Relaxed structures: Pm-3m RbMnF3(100) on F-43m AlSb(100)

1 cell of RbMnF3(100) on 2 of AlSb(100), with [01-1] along [001]; the film is strained by +3.8% and +3.8% in the plane and −2.8% along its normal. The learned potential PET-MAD placed the film on the substrate, for up to three pairs of terminations. DFT then relaxed up to 6 Å on each side of the interface, with the rest of the substrate held and the rest of the film rigid, and the same atoms of each slab alone.

The interface (16 Al, 30 F, 10 Mn, 10 Rb and 16 Sb atoms), relaxed in r2SCAN+rVV10:
82
Lattice="4.3594 4.3594 0 -4.3594 4.3594 0 0 0 56" pbc="T T F"
Sb -1.899 4.371 7.034
Sb 1.915 4.372 7.028
Al 0.007 0.039 7.766
Al -2.176 2.189 8.614
Al -2.163 6.553 8.614
Sb 0.01 2.143 10.206
Sb 0.01 6.577 10.212
Al 0 0 11.744
Al 0 4.359 11.744
Sb -2.18 4.359 13.285
Sb 2.18 4.359 13.285
Al -2.18 2.18 14.827
Al 2.18 2.18 14.827
Sb 0 2.18 16.368
Sb 0 6.539 16.368
Al 0 0 17.909
Al 0 4.359 17.909
Sb -2.18 4.359 19.451
Sb 2.18 4.359 19.451
Al -2.18 2.18 20.992
Al 2.18 2.18 20.992
Sb 0 2.18 22.533
Sb 0 6.539 22.533
Al 0 0 24.075
Al 0 4.359 24.075
Sb -2.166 4.356 25.596
Sb 2.176 4.356 25.624
Al -2.099 2.197 27.149
Al -2.143 6.512 27.151
Sb 0.053 6.653 28.637
Sb 0.052 1.923 28.701
Al 0.441 4.31 29.743
F 1.954 4.192 30.586
F -0.55 4.353 31.237
Mn -0.739 2.016 31.307
Mn -0.196 7.071 31.283
F 1.732 6.733 31.858
F 4.138 4.566 32.012
F -0.202 2.474 33.303
F -0.62 6.585 33.268
Rb -2.387 4.543 33.517
Rb 1.711 4.459 33.452
Mn -0.342 6.716 35.345
F 1.836 6.678 35.345
Mn -0.327 2.325 35.355
F -0.326 4.535 35.45
F 4.018 4.511 35.373
F 1.846 2.323 35.458
F -0.326 2.324 37.408
Rb -2.506 4.504 37.408
Rb 1.854 4.504 37.408
F -0.326 6.684 37.408
Mn -0.326 2.324 39.45
F 1.854 2.324 39.45
F -0.326 4.504 39.45
F 4.033 4.504 39.45
Mn -0.326 6.684 39.45
F 1.854 6.684 39.45
F -0.326 2.324 41.493
Rb -2.506 4.504 41.493
Rb 1.854 4.504 41.493
F -0.326 6.684 41.493
Mn -0.326 2.324 43.535
F 1.854 2.324 43.535
F -0.326 4.504 43.535
F 4.033 4.504 43.535
Mn -0.326 6.684 43.535
F 1.854 6.684 43.535
Rb -2.507 4.503 45.446
Rb 1.852 4.502 45.447
F -0.326 2.322 45.49
F -0.327 6.681 45.49
F 1.853 2.321 47.421
F -0.328 4.504 47.42
F 4.031 4.505 47.418
F 1.851 6.68 47.419
Mn -0.329 2.322 47.456
Mn -0.33 6.681 47.456
Rb -2.508 4.5 49.247
Rb 1.856 4.503 49.248
F -0.33 2.322 49.367
F -0.328 6.685 49.367

The strained slab of Pm-3m RbMnF3(100) alone (30 F, 10 Mn and 10 Rb atoms), relaxed in r2SCAN+rVV10:
50
Lattice="4.3594 4.3594 0 -4.3594 4.3594 0 0 0 32" pbc="T T F"
Mn -0.181 2.28 6.921
F 1.918 2.271 6.885
F 4.17 4.393 6.905
F -0.172 4.541 6.886
Mn -0.181 6.639 6.921
F 2.065 6.648 6.905
F -0.174 2.311 8.941
Rb 1.978 4.446 8.889
Rb -2.347 4.481 8.889
F -0.211 6.633 8.941
Mn -0.187 2.28 10.992
F 1.989 2.288 10.987
F -0.189 4.469 10.988
F 4.167 4.468 10.976
Mn -0.181 6.646 10.992
F 1.991 6.652 10.976
F -0.191 2.289 13.043
Rb -2.371 4.469 13.043
Rb 1.989 4.469 13.043
F -0.191 6.649 13.043
Mn -0.191 2.289 15.086
F 1.989 2.289 15.086
F -0.191 4.469 15.086
F 4.169 4.469 15.086
Mn -0.191 6.649 15.086
F 1.989 6.649 15.086
F -0.191 2.289 17.128
Rb -2.371 4.469 17.128
Rb 1.989 4.469 17.128
F -0.191 6.649 17.128
Mn -0.191 2.289 19.17
F 1.989 2.289 19.17
F -0.191 4.469 19.17
F 4.169 4.469 19.17
Mn -0.191 6.649 19.17
F 1.989 6.649 19.17
F -0.191 2.288 21.126
Rb -2.372 4.468 21.081
Rb 1.987 4.468 21.082
F -0.192 6.646 21.126
Mn -0.194 2.287 23.092
F 1.988 2.286 23.056
F -0.193 4.469 23.056
F 4.166 4.47 23.053
Mn -0.194 6.646 23.091
F 1.987 6.645 23.054
Rb -2.373 4.465 24.882
Rb 1.991 4.468 24.883
F -0.195 2.287 25.002
F -0.193 6.65 25.002

The interface (16 Al, 30 F, 10 Mn, 10 Rb and 16 Sb atoms), relaxed in r2SCAN+rVV10:
82
Lattice="4.3594 4.3594 0 -4.3594 4.3594 0 0 0 56" pbc="T T F"
Sb -1.899 4.371 6.585
Sb 1.915 4.372 6.579
Al 0.007 0.039 7.317
Al -2.176 2.189 8.165
Al -2.163 6.553 8.165
Sb 0.01 2.143 9.757
Sb 0.01 6.577 9.763
Al 0 0 11.295
Al 0 4.359 11.295
Sb -2.18 4.359 12.836
Sb 2.18 4.359 12.836
Al -2.18 2.18 14.378
Al 2.18 2.18 14.378
Sb 0 2.18 15.919
Sb 0 6.539 15.919
Al 0 0 17.46
Al 0 4.359 17.46
Sb -2.18 4.359 19.001
Sb 2.18 4.359 19.001
Al -2.18 2.18 20.543
Al 2.18 2.18 20.543
Sb 0 2.18 22.084
Sb 0 6.539 22.084
Al 0 0 23.625
Al 0 4.359 23.625
Sb -2.176 4.359 25.16
Sb 2.177 4.36 25.16
Al -2.175 2.18 26.702
Al -2.178 6.539 26.702
Sb 0.003 1.901 28.302
Sb 0.003 6.82 28.295
Al 0.013 4.362 29.058
F 0.026 4.365 30.885
Rb -2.176 2.201 31.32
Rb -2.152 6.554 31.321
F -4.319 4.353 31.407
F 0.024 2.259 33.33
Mn -4.334 4.38 33.322
F -2.079 4.373 33.318
Mn 0.027 4.373 33.32
F 2.134 4.371 33.311
F 0.026 6.477 33.333
Rb -2.155 2.192 35.371
F -4.332 4.366 35.355
F 0.031 4.364 35.386
Rb -2.146 6.551 35.37
F 0.031 2.188 37.422
Mn -4.329 4.367 37.422
F -2.149 4.367 37.422
Mn 0.031 4.367 37.422
F 2.21 4.367 37.422
F 0.031 6.547 37.422
Rb -2.149 2.188 39.464
F -4.329 4.367 39.464
F 0.031 4.367 39.464
Rb -2.149 6.547 39.464
F 0.031 2.188 41.506
Mn -4.329 4.367 41.506
F -2.149 4.367 41.506
Mn 0.031 4.367 41.506
F 2.21 4.367 41.506
F 0.031 6.547 41.506
Rb -2.149 2.188 43.548
F -4.329 4.367 43.548
F 0.031 4.367 43.548
Rb -2.149 6.547 43.548
Mn -0.004 0.037 45.491
F 0.023 2.208 45.487
Mn 0.049 4.341 45.491
F -2.169 4.361 45.534
F 2.229 4.364 45.487
F 0.02 6.527 45.53
F -0.034 0.105 47.434
F 0.133 4.305 47.434
Rb -2.074 6.434 47.547
Rb 2.088 6.62 47.547
Mn 0.114 4.076 49.41
Mn 4.093 4.455 49.411
F 0.017 1.958 49.538
F -1.687 4.337 49.547
F 1.978 4.361 49.542
F -0.007 7.014 49.551

The strained slab of Pm-3m RbMnF3(100) alone (30 F, 10 Mn and 10 Rb atoms), relaxed in r2SCAN+rVV10:
50
Lattice="4.3594 4.3594 0 -4.3594 4.3594 0 0 0 32" pbc="T T F"
F -4.322 4.366 6.771
F 0.037 4.366 6.771
Rb -2.143 2.186 6.954
Rb -2.143 6.545 6.954
F 0.038 2.186 8.844
Mn -4.322 4.367 8.782
F -2.142 4.366 8.844
Mn 0.038 4.367 8.782
F 2.217 4.366 8.844
F 0.037 6.545 8.844
F -4.321 4.367 10.826
F 0.039 4.367 10.826
Rb -2.14 2.188 10.87
Rb -2.14 6.547 10.87
F 0.041 2.189 12.852
Mn -4.319 4.369 12.852
F -2.139 4.369 12.852
Mn 0.041 4.369 12.852
F 2.221 4.369 12.852
F 0.041 6.549 12.852
Rb -2.139 2.189 14.894
F -4.319 4.369 14.894
F 0.041 4.369 14.894
Rb -2.139 6.549 14.894
F 0.041 2.189 16.936
Mn -4.319 4.369 16.936
F -2.139 4.369 16.936
Mn 0.041 4.369 16.936
F 2.221 4.369 16.936
F 0.041 6.549 16.936
Rb -2.139 2.189 18.979
F -4.319 4.369 18.979
F 0.041 4.369 18.979
Rb -2.139 6.549 18.979
Mn 0.006 0.039 20.922
F 0.034 2.21 20.918
Mn 0.059 4.343 20.921
F 2.239 4.365 20.918
F -2.159 4.362 20.964
F 0.03 6.528 20.961
F -0.024 0.107 22.865
F 0.144 4.306 22.865
Rb -2.261 2.262 22.977
Rb -2.064 6.436 22.978
Mn 0.124 4.078 24.841
Mn 4.104 4.457 24.841
F 0.028 1.959 24.969
F -1.676 4.338 24.978
F 1.988 4.363 24.973
F 0.004 7.015 24.982
